Relaxed structures: Fm-3m Ni(111) on R-3c InF3(0001)

8 cells of Ni(111) on 2 of InF3(0001), with [10-1] along [11-20]; the film is strained by +3.6% and +3.6% in the plane and −4.0% along its normal. The learned potential PET-MAD placed the film on the substrate, for up to three pairs of terminations. DFT then relaxed up to 6 Å on each side of the interface, with the rest of the substrate held and the rest of the film rigid, and the same atoms of each slab alone.

The interface (F48In16Ni48), relaxed in r2SCAN+rVV10:
112
Lattice="-2.5413 4.4017 0 -7.6241 -4.4017 0 0 0 43.2" pbc="T T F"
F -7.574 -0.059 6.98
F -2.084 1.088 7.082
F -2.796 3.577 7.086
F -6.876 -2.542 7.239
F -5.333 1.786 7.219
F -4.351 -0.766 7.396
In -8.661 -1.655 7.832
In -2.245 -0.776 7.93
In -4.901 -2.673 7.986
F -8.604 -0.086 9.332
F -5.869 -1.537 9.52
F -0.878 1.467 9.491
F -3.448 3.019 9.479
F -3.274 -0.027 9.626
F -6.116 1.396 9.598
In -5.061 -0.015 10.704
In -0.014 0.021 10.749
F -6.756 -2.97 11.952
F -4.277 -1.467 11.952
F -6.756 0.036 11.952
F -1.673 0.036 11.952
F -4.215 1.431 11.952
F -1.736 2.934 11.952
In -5.083 -2.934 13.187
In -2.541 1.467 13.187
F -5.951 -1.503 14.422
F -8.43 0 14.422
F -3.347 0 14.422
F -5.951 1.503 14.422
F -0.868 1.503 14.422
F -3.409 2.898 14.422
In -7.624 -1.467 15.657
In -2.541 -1.467 15.657
F -6.819 -2.934 16.892
F -9.297 -1.431 16.892
F -4.215 -1.431 16.892
F -6.756 -0.036 16.892
F -1.673 -0.036 16.892
F -4.277 1.467 16.892
In -5.083 0 18.127
In 0 0 18.127
F -5.888 -1.467 19.362
F -8.492 0.036 19.362
F -3.409 0.036 19.362
F -5.951 1.431 19.362
F -0.868 1.431 19.362
F -3.347 2.934 19.362
In -2.532 1.449 20.541
In -5.086 -2.911 20.633
F -6.943 -2.832 21.603
F -4.277 1.418 21.643
F -3.997 -1.471 21.664
F -1.494 0.044 21.663
F -7.19 -0.041 21.954
F -2 2.739 22.112
In -4.777 2.982 22.881
In -7.812 -1.695 23.111
F -5.806 -1.707 23.649
F -3.193 0.229 23.733
F -5.916 1.553 23.88
F -8.123 -3.115 24.586
F -3.597 2.959 24.584
F -8.348 -0.413 24.658
In -5.001 -0.137 24.694
Ni -7.664 -3.093 26.519
Ni -8.835 -0.847 26.547
Ni -3.811 3.438 26.523
Ni -2.561 1.254 26.621
Ni -7.587 1.333 26.654
Ni -6.324 -0.906 26.758
Ni -3.788 -0.926 26.771
Ni -5.083 1.312 26.783
Ni -7.641 -1.656 28.54
Ni -1.254 0.546 28.516
Ni -8.914 0.575 28.523
Ni -2.509 2.776 28.511
Ni -5.072 -1.655 28.628
Ni -6.367 0.572 28.63
Ni -3.768 0.586 28.624
Ni -5.032 2.791 28.603
Ni -6.362 -2.378 30.528
Ni -7.637 -0.176 30.527
Ni -5.068 -0.163 30.546
Ni -2.508 -0.156 30.54
Ni -6.341 2.037 30.548
Ni -3.781 2.047 30.544
Ni -1.261 2.033 30.514
Ni -2.533 4.233 30.509
Ni -7.62 -3.105 32.503
Ni -8.89 -0.904 32.503
Ni -6.349 -0.904 32.503
Ni -3.808 -0.904 32.503
Ni -7.62 1.297 32.503
Ni -5.078 1.297 32.503
Ni -2.537 1.297 32.503
Ni -3.808 3.498 32.503
Ni -7.62 -1.638 34.426
Ni -5.078 -1.638 34.426
Ni -8.89 0.563 34.426
Ni -6.349 0.563 34.426
Ni -3.808 0.563 34.426
Ni -1.266 0.563 34.426
Ni -5.078 2.764 34.426
Ni -2.537 2.764 34.426
Ni -6.349 -2.371 36.35
Ni -7.62 -0.17 36.35
Ni -5.078 -0.17 36.35
Ni -2.537 -0.17 36.35
Ni -6.349 2.03 36.35
Ni -3.808 2.03 36.35
Ni -1.266 2.03 36.35
Ni -2.537 4.231 36.35

The strained slab of Fm-3m Ni(111) alone (Ni48), relaxed in r2SCAN+rVV10:
48
Lattice="-2.5413 4.4017 0 -7.6241 -4.4017 0 0 0 23.04" pbc="T T F"
Ni -7.615 -3.102 6.644
Ni -8.886 -0.901 6.644
Ni -6.344 -0.901 6.644
Ni -3.803 -0.901 6.644
Ni -7.615 1.3 6.644
Ni -5.074 1.3 6.644
Ni -2.532 1.3 6.644
Ni -3.803 3.501 6.644
Ni -7.61 -1.632 8.567
Ni -5.069 -1.632 8.567
Ni -8.881 0.569 8.567
Ni -6.34 0.569 8.567
Ni -3.798 0.569 8.567
Ni -1.257 0.569 8.567
Ni -5.069 2.77 8.567
Ni -2.527 2.77 8.567
Ni -6.339 -2.365 10.519
Ni -7.61 -0.164 10.519
Ni -5.068 -0.164 10.519
Ni -2.527 -0.164 10.519
Ni -6.339 2.037 10.519
Ni -3.797 2.037 10.519
Ni -1.256 2.037 10.519
Ni -2.527 4.238 10.519
Ni -7.612 -3.1 12.482
Ni -8.883 -0.899 12.482
Ni -6.342 -0.899 12.482
Ni -3.8 -0.899 12.482
Ni -7.612 1.302 12.482
Ni -5.071 1.302 12.482
Ni -2.53 1.302 12.482
Ni -3.8 3.503 12.482
Ni -7.612 -1.633 14.405
Ni -5.071 -1.633 14.405
Ni -8.883 0.568 14.405
Ni -6.342 0.568 14.405
Ni -3.8 0.568 14.405
Ni -1.259 0.568 14.405
Ni -5.071 2.769 14.405
Ni -2.53 2.769 14.405
Ni -6.342 -2.366 16.328
Ni -7.612 -0.165 16.328
Ni -5.071 -0.165 16.328
Ni -2.53 -0.165 16.328
Ni -6.342 2.035 16.328
Ni -3.8 2.035 16.328
Ni -1.259 2.035 16.328
Ni -2.53 4.236 16.328
